Relaxed structures from a DFT study of these cases:
- a 2-atom Zn cluster on Si(111), with one H on each top Si atom
- a single Zn adatom on Si(111), with one H on each top Si atom
- a 3-atom Zn cluster on Si(111), with one H on each top Si atom
- a 4-atom Zn cluster on Si(111), with one H on each top Si atom
- a 5-atom Zn cluster on Si(111), with one H on each top Si atom
- a 6-atom Zn cluster on Si(111), with one H on each top Si atom

They can include metastable forms and reference structures, such as a clean host or a free molecule. Learned potentials proposed many of the starting structures, and made any amorphous part.

A slab (H18Si54Zn), relaxed in r2SCAN+rVV10 with the first 27 atoms held:
73
Lattice="11.531 0 0 -5.7655 9.9861 0 0 0 28.5" pbc="T T F"
H 1.922 1.11 2
H 5.766 1.11 2
H 9.609 1.11 2
H 0 4.438 2
H 3.844 4.438 2
H 7.687 4.438 2
H -1.922 7.767 2
H 1.922 7.767 2
H 5.766 7.767 2
Si 1.922 1.11 3.496
Si 5.766 1.11 3.496
Si 9.609 1.11 3.496
Si 0 4.438 3.496
Si 3.844 4.438 3.496
Si 7.687 4.438 3.496
Si -1.922 7.767 3.496
Si 1.922 7.767 3.496
Si 5.766 7.767 3.496
Si 0 0 4.28
Si 3.844 0 4.28
Si 7.687 0 4.28
Si -1.922 3.329 4.28
Si 1.922 3.329 4.28
Si 5.766 3.329 4.28
Si -3.844 6.657 4.28
Si 0 6.657 4.28
Si 3.844 6.657 4.28
Si 0.001 -0.001 6.627
Si 3.844 -0.001 6.627
Si 7.688 0 6.628
Si -1.921 3.328 6.628
Si 1.922 3.33 6.629
Si 5.766 3.328 6.628
Si -3.843 6.658 6.627
Si 0.002 6.656 6.629
Si 3.843 6.656 6.629
Si 0.001 2.218 7.41
Si 3.844 2.218 7.41
Si 7.688 2.219 7.412
Si -1.922 5.548 7.41
Si 1.923 5.547 7.421
Si 5.767 5.548 7.41
Si -3.843 8.876 7.413
Si 0 8.876 7.41
Si 3.845 8.876 7.41
Si 0.001 2.216 9.759
Si 3.845 2.216 9.759
Si 7.689 2.218 9.762
Si -1.922 5.548 9.759
Si 1.923 5.547 9.776
Si 5.768 5.548 9.759
Si -3.842 8.876 9.764
Si 0 8.877 9.759
Si 3.847 8.877 9.759
Si 1.923 1.109 10.522
Si 5.767 1.108 10.521
Si 9.611 1.108 10.521
Si -0.005 4.434 10.52
Si 3.851 4.434 10.52
Si 7.689 4.437 10.521
Si -1.92 7.765 10.522
Si 1.923 7.773 10.52
Si 5.766 7.765 10.522
H 1.923 1.114 12.018
H 5.765 1.107 12.016
H 9.613 1.107 12.016
H -0.02 4.424 12.017
H 3.866 4.425 12.017
H 7.689 4.439 12.016
H -1.916 7.763 12.018
H 1.923 7.791 12.017
H 5.763 7.763 12.018
Zn 1.922 5.546 14.123

A slab (H18Si54Zn), relaxed in r2SCAN+rVV10 with the first 27 atoms held:
73
Lattice="11.531 0 0 -5.7655 9.9861 0 0 0 28.5" pbc="T T F"
H 1.922 1.11 2
H 5.766 1.11 2
H 9.609 1.11 2
H 0 4.438 2
H 3.844 4.438 2
H 7.687 4.438 2
H -1.922 7.767 2
H 1.922 7.767 2
H 5.766 7.767 2
Si 1.922 1.11 3.496
Si 5.766 1.11 3.496
Si 9.609 1.11 3.496
Si 0 4.438 3.496
Si 3.844 4.438 3.496
Si 7.687 4.438 3.496
Si -1.922 7.767 3.496
Si 1.922 7.767 3.496
Si 5.766 7.767 3.496
Si 0 0 4.28
Si 3.844 0 4.28
Si 7.687 0 4.28
Si -1.922 3.329 4.28
Si 1.922 3.329 4.28
Si 5.766 3.329 4.28
Si -3.844 6.657 4.28
Si 0 6.657 4.28
Si 3.844 6.657 4.28
Si 0 0.002 6.63
Si 3.843 0 6.629
Si 7.687 0 6.629
Si -1.921 3.328 6.63
Si 1.92 3.328 6.63
Si 5.765 3.33 6.629
Si 0 6.658 6.629
Si 3.844 6.657 6.629
Si 7.686 6.657 6.629
Si -0.001 2.22 7.419
Si 3.843 2.22 7.408
Si 7.686 2.22 7.409
Si -1.923 5.548 7.409
Si 1.922 5.548 7.409
Si 5.765 5.548 7.412
Si -3.845 8.876 7.409
Si -0.001 8.877 7.411
Si 3.843 8.876 7.409
Si -0.001 2.22 9.776
Si 3.844 2.22 9.76
Si 7.685 2.22 9.76
Si -1.924 5.549 9.76
Si 1.923 5.549 9.76
Si 5.765 5.548 9.766
Si -3.844 8.875 9.76
Si -0.001 8.877 9.763
Si 3.843 8.875 9.76
Si 1.926 1.107 10.518
Si 5.764 1.11 10.519
Si 9.602 1.107 10.518
Si -0.001 4.446 10.518
Si 3.842 4.438 10.52
Si 7.687 4.438 10.521
Si -1.923 7.768 10.519
Si 1.921 7.768 10.519
Si 5.764 7.769 10.52
H 1.94 1.099 12.014
H 5.764 1.112 12.014
H 9.588 1.099 12.015
H 3.838 4.436 12.016
H 7.691 4.436 12.016
H -0.001 4.462 12.015
H -1.925 7.767 12.015
H 1.923 7.767 12.015
H 5.764 7.773 12.016
Zn -0.003 2.219 14.103

A slab (H18Si54Zn), relaxed in PBEsol with the first 27 atoms held:
73
Lattice="11.531 0 0 -5.7655 9.9861 0 0 0 28.5" pbc="T T F"
H 1.922 1.11 2
H 5.766 1.11 2
H 9.609 1.11 2
H 0 4.438 2
H 3.844 4.438 2
H 7.687 4.438 2
H -1.922 7.767 2
H 1.922 7.767 2
H 5.766 7.767 2
Si 1.922 1.11 3.496
Si 5.766 1.11 3.496
Si 9.609 1.11 3.496
Si 0 4.438 3.496
Si 3.844 4.438 3.496
Si 7.687 4.438 3.496
Si -1.922 7.767 3.496
Si 1.922 7.767 3.496
Si 5.766 7.767 3.496
Si 0 0 4.28
Si 3.844 0 4.28
Si 7.687 0 4.28
Si -1.922 3.329 4.28
Si 1.922 3.329 4.28
Si 5.766 3.329 4.28
Si -3.844 6.657 4.28
Si 0 6.657 4.28
Si 3.844 6.657 4.28
Si 0.001 -0.001 6.624
Si 3.844 -0.001 6.624
Si 7.688 0 6.625
Si -1.921 3.328 6.625
Si 1.922 3.33 6.626
Si 5.766 3.328 6.625
Si -3.843 6.658 6.624
Si 0.002 6.656 6.626
Si 3.843 6.656 6.626
Si 0.001 2.218 7.404
Si 3.844 2.218 7.404
Si 7.688 2.219 7.406
Si -1.922 5.548 7.404
Si 1.923 5.547 7.415
Si 5.767 5.548 7.404
Si -3.843 8.876 7.407
Si 0 8.876 7.404
Si 3.845 8.876 7.404
Si 0.001 2.216 9.75
Si 3.845 2.216 9.75
Si 7.689 2.218 9.753
Si -1.922 5.548 9.75
Si 1.923 5.547 9.768
Si 5.768 5.548 9.751
Si -3.842 8.876 9.756
Si 0 8.877 9.75
Si 3.847 8.877 9.75
Si 1.923 1.109 10.51
Si 5.767 1.108 10.509
Si 9.611 1.108 10.509
Si -0.005 4.434 10.508
Si 3.851 4.434 10.508
Si 7.689 4.437 10.509
Si -1.92 7.765 10.51
Si 1.923 7.773 10.508
Si 5.766 7.765 10.51
H 1.923 1.114 12.017
H 5.765 1.107 12.016
H 9.613 1.107 12.016
H -0.02 4.424 12.016
H 3.866 4.425 12.017
H 7.689 4.439 12.016
H -1.916 7.763 12.017
H 1.923 7.791 12.016
H 5.763 7.763 12.017
Zn 1.922 5.546 14.123

A slab (H18Si54Zn), relaxed in rev-vdW-DF2 with the first 27 atoms held:
73
Lattice="11.531 0 0 -5.7655 9.9861 0 0 0 28.5" pbc="T T F"
H 1.922 1.11 2
H 5.766 1.11 2
H 9.609 1.11 2
H 0 4.438 2
H 3.844 4.438 2
H 7.687 4.438 2
H -1.922 7.767 2
H 1.922 7.767 2
H 5.766 7.767 2
Si 1.922 1.11 3.496
Si 5.766 1.11 3.496
Si 9.609 1.11 3.496
Si 0 4.438 3.496
Si 3.844 4.438 3.496
Si 7.687 4.438 3.496
Si -1.922 7.767 3.496
Si 1.922 7.767 3.496
Si 5.766 7.767 3.496
Si 0 0 4.28
Si 3.844 0 4.28
Si 7.687 0 4.28
Si -1.922 3.329 4.28
Si 1.922 3.329 4.28
Si 5.766 3.329 4.28
Si -3.844 6.657 4.28
Si 0 6.657 4.28
Si 3.844 6.657 4.28
Si 0.001 -0.001 6.635
Si 3.844 -0.001 6.635
Si 7.688 0 6.636
Si -1.921 3.328 6.636
Si 1.922 3.33 6.637
Si 5.766 3.328 6.636
Si -3.843 6.658 6.635
Si 0.002 6.656 6.637
Si 3.843 6.656 6.637
Si 0.001 2.218 7.426
Si 3.844 2.218 7.426
Si 7.688 2.219 7.428
Si -1.922 5.548 7.426
Si 1.923 5.547 7.438
Si 5.767 5.548 7.427
Si -3.843 8.876 7.43
Si 0 8.876 7.426
Si 3.845 8.876 7.426
Si 0.001 2.216 9.783
Si 3.845 2.216 9.783
Si 7.689 2.218 9.786
Si -1.922 5.548 9.783
Si 1.923 5.547 9.8
Si 5.768 5.548 9.783
Si -3.842 8.876 9.788
Si 0 8.877 9.783
Si 3.847 8.877 9.783
Si 1.923 1.109 10.554
Si 5.767 1.108 10.552
Si 9.611 1.108 10.552
Si -0.005 4.434 10.551
Si 3.851 4.434 10.552
Si 7.689 4.437 10.553
Si -1.92 7.765 10.554
Si 1.923 7.773 10.552
Si 5.766 7.765 10.554
H 1.923 1.114 12.06
H 5.765 1.107 12.059
H 9.613 1.107 12.059
H -0.02 4.424 12.059
H 3.866 4.425 12.059
H 7.689 4.439 12.059
H -1.916 7.763 12.06
H 1.923 7.791 12.059
H 5.763 7.763 12.06
Zn 1.922 5.546 14.165

A slab (H18Si54Zn2), relaxed in r2SCAN+rVV10 with the first 27 atoms held:
74
Lattice="11.531 0 0 -5.7655 9.9861 0 0 0 28.5" pbc="T T F"
H 1.922 1.11 2
H 5.766 1.11 2
H 9.609 1.11 2
H 0 4.438 2
H 3.844 4.438 2
H 7.687 4.438 2
H -1.922 7.767 2
H 1.922 7.767 2
H 5.766 7.767 2
Si 1.922 1.11 3.496
Si 5.766 1.11 3.496
Si 9.609 1.11 3.496
Si 0 4.438 3.496
Si 3.844 4.438 3.496
Si 7.687 4.438 3.496
Si -1.922 7.767 3.496
Si 1.922 7.767 3.496
Si 5.766 7.767 3.496
Si 0 0 4.28
Si 3.844 0 4.28
Si 7.687 0 4.28
Si -1.922 3.329 4.28
Si 1.922 3.329 4.28
Si 5.766 3.329 4.28
Si -3.844 6.657 4.28
Si 0 6.657 4.28
Si 3.844 6.657 4.28
Si 3.838 0.003 6.634
Si 7.683 0.003 6.636
Si 11.528 0.003 6.634
Si 1.918 3.333 6.637
Si 5.762 3.332 6.637
Si 9.605 3.332 6.637
Si -0.004 6.659 6.638
Si 3.839 6.659 6.638
Si 7.682 6.659 6.637
Si -0.007 2.223 7.431
Si 3.837 2.223 7.431
Si 7.68 2.224 7.436
Si -1.929 5.552 7.437
Si 1.914 5.553 7.441
Si 5.758 5.552 7.438
Si -3.851 8.88 7.431
Si -0.009 8.882 7.431
Si 3.838 8.882 7.43
Si -0.01 2.224 9.789
Si 3.832 2.224 9.788
Si 7.676 2.226 9.795
Si -1.934 5.555 9.797
Si 1.91 5.555 9.802
Si 5.755 5.555 9.797
Si -3.854 8.883 9.788
Si -0.017 8.886 9.788
Si 3.839 8.886 9.787
Si 1.908 7.786 10.548
Si 1.908 1.117 10.562
Si 5.751 1.119 10.565
Si 9.596 1.119 10.564
Si -0.016 4.441 10.563
Si 3.83 4.442 10.564
Si 7.673 4.446 10.569
Si -1.938 7.776 10.566
Si 5.754 7.777 10.566
H 1.905 7.809 12.049
H 1.905 1.118 12.06
H 5.745 1.117 12.062
H 9.596 1.116 12.062
H -0.02 4.431 12.063
H 3.828 4.432 12.063
H 7.67 4.447 12.067
H -1.944 7.784 12.064
H 5.754 7.786 12.064
Zn 0.506 6.611 14.103
Zn 3.301 6.617 14.099

A slab (H18Si54Zn2), relaxed in r2SCAN+rVV10 with the first 27 atoms held:
74
Lattice="11.531 0 0 -5.7655 9.9861 0 0 0 28.5" pbc="T T F"
H 1.922 1.11 2
H 5.766 1.11 2
H 9.609 1.11 2
H 0 4.438 2
H 3.844 4.438 2
H 7.687 4.438 2
H -1.922 7.767 2
H 1.922 7.767 2
H 5.766 7.767 2
Si 1.922 1.11 3.496
Si 5.766 1.11 3.496
Si 9.609 1.11 3.496
Si 0 4.438 3.496
Si 3.844 4.438 3.496
Si 7.687 4.438 3.496
Si -1.922 7.767 3.496
Si 1.922 7.767 3.496
Si 5.766 7.767 3.496
Si 0 0 4.28
Si 3.844 0 4.28
Si 7.687 0 4.28
Si -1.922 3.329 4.28
Si 1.922 3.329 4.28
Si 5.766 3.329 4.28
Si -3.844 6.657 4.28
Si 0 6.657 4.28
Si 3.844 6.657 4.28
Si -0.001 0.002 6.63
Si 3.845 0 6.628
Si -1.92 3.329 6.629
Si 1.921 3.329 6.629
Si 5.764 3.329 6.626
Si -3.844 6.657 6.627
Si 0.001 6.657 6.628
Si 3.844 6.658 6.628
Si 1.923 9.985 6.629
Si 0.001 2.22 7.422
Si 3.844 2.219 7.412
Si 7.686 2.22 7.405
Si -1.922 5.548 7.411
Si 1.923 5.548 7.411
Si 5.766 5.547 7.411
Si -3.843 8.877 7.408
Si 0.001 8.877 7.413
Si 3.844 8.876 7.417
Si 0.002 2.222 9.778
Si 3.845 2.22 9.763
Si 7.679 2.224 9.752
Si -1.921 5.549 9.761
Si 1.924 5.549 9.761
Si 5.766 5.544 9.761
Si -3.84 8.874 9.756
Si 0.002 8.876 9.764
Si 3.844 8.874 9.77
Si 1.927 1.103 10.52
Si 5.766 1.109 10.522
Si 9.599 1.114 10.508
Si 0.002 4.447 10.526
Si 3.843 4.439 10.525
Si 7.689 4.439 10.522
Si -1.92 7.767 10.522
Si 1.921 7.765 10.528
Si 5.773 7.764 10.516
H 1.936 1.092 12.019
H 5.772 1.113 12.018
H 9.569 1.121 12.008
H 3.845 4.44 12.02
H 7.691 4.431 12.018
H 0.003 4.462 12.022
H -1.925 7.767 12.018
H 1.918 7.76 12.024
H 5.782 7.762 12.015
Zn -0.101 1.882 13.894
Zn 4.376 9.303 13.983

A slab (H18Si54Zn2), relaxed in r2SCAN+rVV10 with the first 27 atoms held:
74
Lattice="11.531 0 0 -5.7655 9.9861 0 0 0 28.5" pbc="T T F"
H 1.922 1.11 2
H 5.766 1.11 2
H 9.609 1.11 2
H 0 4.438 2
H 3.844 4.438 2
H 7.687 4.438 2
H -1.922 7.767 2
H 1.922 7.767 2
H 5.766 7.767 2
Si 1.922 1.11 3.496
Si 5.766 1.11 3.496
Si 9.609 1.11 3.496
Si 0 4.438 3.496
Si 3.844 4.438 3.496
Si 7.687 4.438 3.496
Si -1.922 7.767 3.496
Si 1.922 7.767 3.496
Si 5.766 7.767 3.496
Si 0 0 4.28
Si 3.844 0 4.28
Si 7.687 0 4.28
Si -1.922 3.329 4.28
Si 1.922 3.329 4.28
Si 5.766 3.329 4.28
Si -3.844 6.657 4.28
Si 0 6.657 4.28
Si 3.844 6.657 4.28
Si 7.687 -0.001 6.628
Si 11.528 0.001 6.625
Si -1.921 3.329 6.628
Si 1.923 3.329 6.629
Si 5.767 3.328 6.627
Si -3.841 6.658 6.626
Si 0.004 6.655 6.63
Si 3.844 6.656 6.63
Si -1.921 9.983 6.625
Si 0.001 2.22 7.411
Si 3.845 2.215 7.406
Si 7.689 2.218 7.413
Si -1.919 5.548 7.413
Si 1.924 5.546 7.425
Si 5.77 5.548 7.406
Si -3.847 8.878 7.403
Si 0.001 8.874 7.412
Si 3.843 8.875 7.412
Si -3.852 8.881 9.75
Si 0.001 2.217 9.762
Si 3.848 2.21 9.753
Si 7.69 2.218 9.764
Si -1.919 5.55 9.764
Si 1.931 5.542 9.783
Si 5.776 5.548 9.753
Si 0 8.874 9.762
Si 3.845 8.875 9.763
Si 1.925 1.11 10.519
Si 5.768 1.106 10.522
Si 9.611 1.108 10.523
Si 0 4.435 10.526
Si 3.865 4.426 10.511
Si 7.692 4.438 10.523
Si -1.933 7.774 10.506
Si 1.923 7.768 10.527
Si 5.766 7.764 10.52
H 1.928 1.106 12.015
H 5.762 1.107 12.018
H 9.613 1.107 12.019
H -0.009 4.421 12.026
H 3.886 4.414 12.008
H 7.688 4.442 12.019
H -1.938 7.778 12.005
H 1.928 7.782 12.027
H 5.773 7.763 12.015
Zn 2.053 5.474 13.838
Zn -0.417 6.782 14.016

A slab (H18Si54Zn2), relaxed in r2SCAN+rVV10 with the first 27 atoms held:
74
Lattice="11.531 0 0 -5.7655 9.9861 0 0 0 28.5" pbc="T T F"
H 1.922 1.11 2
H 5.766 1.11 2
H 9.609 1.11 2
H 0 4.438 2
H 3.844 4.438 2
H 7.687 4.438 2
H -1.922 7.767 2
H 1.922 7.767 2
H 5.766 7.767 2
Si 1.922 1.11 3.496
Si 5.766 1.11 3.496
Si 9.609 1.11 3.496
Si 0 4.438 3.496
Si 3.844 4.438 3.496
Si 7.687 4.438 3.496
Si -1.922 7.767 3.496
Si 1.922 7.767 3.496
Si 5.766 7.767 3.496
Si 0 0 4.28
Si 3.844 0 4.28
Si 7.687 0 4.28
Si -1.922 3.329 4.28
Si 1.922 3.329 4.28
Si 5.766 3.329 4.28
Si -3.844 6.657 4.28
Si 0 6.657 4.28
Si 3.844 6.657 4.28
Si -0.001 0.002 6.628
Si 3.844 0 6.628
Si 7.688 0 6.627
Si -1.921 3.331 6.63
Si 1.921 3.328 6.629
Si 5.765 3.33 6.628
Si -3.843 6.657 6.629
Si -0.001 6.657 6.629
Si 3.846 6.658 6.626
Si -0.001 2.219 7.419
Si 3.844 2.219 7.413
Si 7.688 2.22 7.41
Si -1.923 5.549 7.42
Si 1.924 5.549 7.406
Si 5.766 5.549 7.415
Si -3.844 8.877 7.411
Si 0 8.877 7.412
Si 3.844 8.876 7.41
Si 0 2.216 9.773
Si 3.843 2.219 9.764
Si 7.685 2.217 9.758
Si 5.766 5.548 9.767
Si -1.922 5.551 9.775
Si 1.93 5.552 9.753
Si -3.846 8.877 9.761
Si 0.001 8.878 9.762
Si 3.844 8.873 9.76
Si 1.924 1.107 10.529
Si 5.765 1.11 10.524
Si 9.602 1.105 10.518
Si 0.011 4.444 10.509
Si 3.844 4.438 10.525
Si 7.686 4.433 10.525
Si -1.922 7.775 10.525
Si 1.922 7.767 10.523
Si 5.766 7.768 10.526
H 1.929 1.102 12.025
H 5.769 1.111 12.02
H 9.594 1.102 12.017
H 3.835 4.441 12.021
H 7.681 4.423 12.023
H 0.035 4.452 12.011
H -1.925 7.787 12.021
H 1.924 7.762 12.019
H 5.765 7.769 12.022
Zn -1.749 5.219 13.91
Zn -0.508 2.645 13.972

A slab (H18Si54Zn2), relaxed in r2SCAN+rVV10 with the first 27 atoms held:
74
Lattice="11.531 0 0 -5.7655 9.9861 0 0 0 28.5" pbc="T T F"
H 1.922 1.11 2
H 5.766 1.11 2
H 9.609 1.11 2
H 0 4.438 2
H 3.844 4.438 2
H 7.687 4.438 2
H -1.922 7.767 2
H 1.922 7.767 2
H 5.766 7.767 2
Si 1.922 1.11 3.496
Si 5.766 1.11 3.496
Si 9.609 1.11 3.496
Si 0 4.438 3.496
Si 3.844 4.438 3.496
Si 7.687 4.438 3.496
Si -1.922 7.767 3.496
Si 1.922 7.767 3.496
Si 5.766 7.767 3.496
Si 0 0 4.28
Si 3.844 0 4.28
Si 7.687 0 4.28
Si -1.922 3.329 4.28
Si 1.922 3.329 4.28
Si 5.766 3.329 4.28
Si -3.844 6.657 4.28
Si 0 6.657 4.28
Si 3.844 6.657 4.28
Si 0 0 6.628
Si 3.843 -0.001 6.628
Si 7.687 0 6.628
Si -1.92 3.329 6.63
Si 1.921 3.327 6.629
Si 5.765 3.329 6.627
Si -3.844 6.656 6.628
Si -0.002 6.657 6.629
Si 3.846 6.658 6.626
Si 0 2.217 7.42
Si 3.844 2.219 7.412
Si 7.688 2.22 7.409
Si -1.923 5.548 7.42
Si 1.924 5.549 7.405
Si 5.765 5.548 7.414
Si -3.844 8.875 7.412
Si 0 8.876 7.413
Si 3.844 8.877 7.413
Si 0.003 2.216 9.775
Si 3.844 2.218 9.761
Si 7.683 2.219 9.757
Si -1.924 5.55 9.774
Si 5.763 5.55 9.764
Si 1.93 5.554 9.753
Si -3.844 8.875 9.761
Si -0.002 8.876 9.764
Si 3.843 8.876 9.764
Si 1.929 1.105 10.528
Si 5.765 1.109 10.524
Si 9.602 1.11 10.52
Si 0.012 4.444 10.508
Si 3.843 4.436 10.524
Si 7.681 4.435 10.522
Si -1.924 7.771 10.531
Si 1.92 7.768 10.524
Si 5.766 7.768 10.526
H 1.939 1.097 12.024
H 5.766 1.113 12.019
H 9.589 1.109 12.019
H 3.839 4.439 12.019
H 7.678 4.428 12.021
H 0.03 4.458 12.01
H -1.927 7.78 12.027
H 1.918 7.76 12.02
H 5.763 7.772 12.022
Zn -0.282 2.512 13.901
Zn -1.805 4.922 13.968

A slab (H18Si54Zn2), relaxed in PBEsol with the first 27 atoms held:
74
Lattice="11.531 0 0 -5.7655 9.9861 0 0 0 28.5" pbc="T T F"
H 1.922 1.11 2
H 5.766 1.11 2
H 9.609 1.11 2
H 0 4.438 2
H 3.844 4.438 2
H 7.687 4.438 2
H -1.922 7.767 2
H 1.922 7.767 2
H 5.766 7.767 2
Si 1.922 1.11 3.496
Si 5.766 1.11 3.496
Si 9.609 1.11 3.496
Si 0 4.438 3.496
Si 3.844 4.438 3.496
Si 7.687 4.438 3.496
Si -1.922 7.767 3.496
Si 1.922 7.767 3.496
Si 5.766 7.767 3.496
Si 0 0 4.28
Si 3.844 0 4.28
Si 7.687 0 4.28
Si -1.922 3.329 4.28
Si 1.922 3.329 4.28
Si 5.766 3.329 4.28
Si -3.844 6.657 4.28
Si 0 6.657 4.28
Si 3.844 6.657 4.28
Si 0.001 0.001 6.626
Si 3.844 0 6.626
Si 7.687 -0.001 6.625
Si -1.92 3.329 6.627
Si 1.921 3.327 6.626
Si 5.765 3.329 6.625
Si -3.843 6.657 6.625
Si -0.001 6.658 6.625
Si 3.846 6.659 6.623
Si 0 2.219 7.414
Si 3.844 2.219 7.407
Si 7.688 2.219 7.403
Si -1.923 5.548 7.41
Si 1.924 5.549 7.399
Si 5.766 5.548 7.406
Si -3.844 8.876 7.408
Si 0 8.876 7.408
Si 3.844 8.877 7.405
Si 7.683 2.217 9.749
Si 1.932 5.554 9.743
Si 0.002 2.217 9.766
Si 3.843 2.219 9.755
Si 5.764 5.549 9.754
Si -1.923 5.55 9.76
Si -3.844 8.876 9.757
Si -0.001 8.875 9.757
Si 3.845 8.874 9.753
Si 1.925 1.107 10.52
Si 5.764 1.108 10.512
Si 9.602 1.107 10.506
Si 0.011 4.446 10.493
Si 3.845 4.438 10.511
Si 7.683 4.434 10.506
Si -1.923 7.768 10.52
Si 1.922 7.768 10.511
Si 5.766 7.767 10.515
H 1.923 1.107 12.029
H 5.768 1.112 12.019
H 9.608 1.113 12.021
H 3.84 4.443 12.018
H 7.698 4.437 12.021
H 0.022 4.459 12.012
H -1.924 7.765 12.029
H 1.925 7.761 12.018
H 5.764 7.767 12.021
Zn -0.367 2.506 13.649
Zn -1.839 4.906 13.722

A slab (H18Si54Zn2), relaxed in rev-vdW-DF2 with the first 27 atoms held:
74
Lattice="11.531 0 0 -5.7655 9.9861 0 0 0 28.5" pbc="T T F"
H 1.922 1.11 2
H 5.766 1.11 2
H 9.609 1.11 2
H 0 4.438 2
H 3.844 4.438 2
H 7.687 4.438 2
H -1.922 7.767 2
H 1.922 7.767 2
H 5.766 7.767 2
Si 1.922 1.11 3.496
Si 5.766 1.11 3.496
Si 9.609 1.11 3.496
Si 0 4.438 3.496
Si 3.844 4.438 3.496
Si 7.687 4.438 3.496
Si -1.922 7.767 3.496
Si 1.922 7.767 3.496
Si 5.766 7.767 3.496
Si 0 0 4.28
Si 3.844 0 4.28
Si 7.687 0 4.28
Si -1.922 3.329 4.28
Si 1.922 3.329 4.28
Si 5.766 3.329 4.28
Si -3.844 6.657 4.28
Si 0 6.657 4.28
Si 3.844 6.657 4.28
Si 0 0 6.636
Si 3.844 0 6.637
Si 7.688 -0.001 6.636
Si -1.92 3.329 6.637
Si 1.921 3.327 6.637
Si 5.766 3.329 6.636
Si -3.844 6.657 6.636
Si -0.001 6.657 6.637
Si 3.845 6.658 6.635
Si 0 2.217 7.433
Si 3.844 2.219 7.429
Si 7.688 2.219 7.426
Si -1.923 5.548 7.433
Si 1.923 5.548 7.426
Si 5.765 5.548 7.431
Si -3.844 8.876 7.428
Si 0 8.876 7.43
Si 3.844 8.876 7.43
Si 0.001 2.216 9.793
Si 3.844 2.218 9.787
Si 7.687 2.217 9.782
Si -1.923 5.549 9.792
Si 1.926 5.55 9.782
Si 5.765 5.548 9.79
Si -3.844 8.876 9.785
Si 0 8.876 9.788
Si 3.844 8.875 9.789
Si 0.005 4.441 10.545
Si 1.925 1.106 10.557
Si 5.766 1.109 10.555
Si 9.605 1.108 10.554
Si 3.843 4.437 10.557
Si 7.685 4.434 10.553
Si -1.923 7.769 10.557
Si 1.922 7.766 10.556
Si 5.767 7.767 10.558
H 1.931 1.1 12.064
H 5.77 1.112 12.062
H 9.601 1.111 12.062
H 0.015 4.447 12.053
H 3.838 4.438 12.063
H 7.688 4.428 12.06
H -1.924 7.777 12.063
H 1.921 7.761 12.063
H 5.769 7.77 12.064
Zn -0.247 2.518 14.286
Zn -1.784 5.258 14.267

A slab (H18Si54Zn3), relaxed in r2SCAN+rVV10 with the first 27 atoms held:
75
Lattice="11.531 0 0 -5.7655 9.9861 0 0 0 28.5" pbc="T T F"
H 1.922 1.11 2
H 5.766 1.11 2
H 9.609 1.11 2
H 0 4.438 2
H 3.844 4.438 2
H 7.687 4.438 2
H -1.922 7.767 2
H 1.922 7.767 2
H 5.766 7.767 2
Si 1.922 1.11 3.496
Si 5.766 1.11 3.496
Si 9.609 1.11 3.496
Si 0 4.438 3.496
Si 3.844 4.438 3.496
Si 7.687 4.438 3.496
Si -1.922 7.767 3.496
Si 1.922 7.767 3.496
Si 5.766 7.767 3.496
Si 0 0 4.28
Si 3.844 0 4.28
Si 7.687 0 4.28
Si -1.922 3.329 4.28
Si 1.922 3.329 4.28
Si 5.766 3.329 4.28
Si -3.844 6.657 4.28
Si 0 6.657 4.28
Si 3.844 6.657 4.28
Si 0 0 6.63
Si 3.845 0.001 6.627
Si 7.686 0.001 6.627
Si -1.922 3.329 6.629
Si 1.922 3.329 6.629
Si 5.766 3.327 6.627
Si -3.844 6.657 6.63
Si 0 6.657 6.629
Si 3.844 6.657 6.63
Si 0 2.219 7.414
Si 3.844 2.219 7.412
Si 7.687 2.219 7.412
Si -1.922 5.548 7.414
Si 1.922 5.548 7.414
Si 5.766 5.545 7.413
Si -3.841 8.878 7.411
Si 0 8.877 7.412
Si 3.841 8.878 7.412
Si 0 2.22 9.765
Si 3.845 2.219 9.763
Si 7.686 2.218 9.763
Si -1.921 5.547 9.765
Si 1.921 5.547 9.765
Si 5.765 5.537 9.766
Si -3.834 8.882 9.764
Si -0.001 8.878 9.763
Si 3.833 8.882 9.764
Si 1.922 1.114 10.527
Si 5.765 1.11 10.526
Si 9.609 1.114 10.528
Si 0 4.438 10.527
Si 3.839 4.435 10.528
Si 7.692 4.435 10.528
Si -1.918 7.765 10.528
Si 1.917 7.765 10.527
Si 5.765 7.768 10.478
H 1.927 1.116 12.024
H 5.765 1.109 12.022
H 9.606 1.116 12.024
H 0 4.438 12.023
H 3.838 4.429 12.025
H 7.693 4.43 12.024
H -1.915 7.767 12.024
H 1.914 7.767 12.024
H 5.767 7.774 11.99
Zn 5.784 6.218 13.871
Zn -4.452 8.54 13.891
Zn 4.418 8.501 13.885
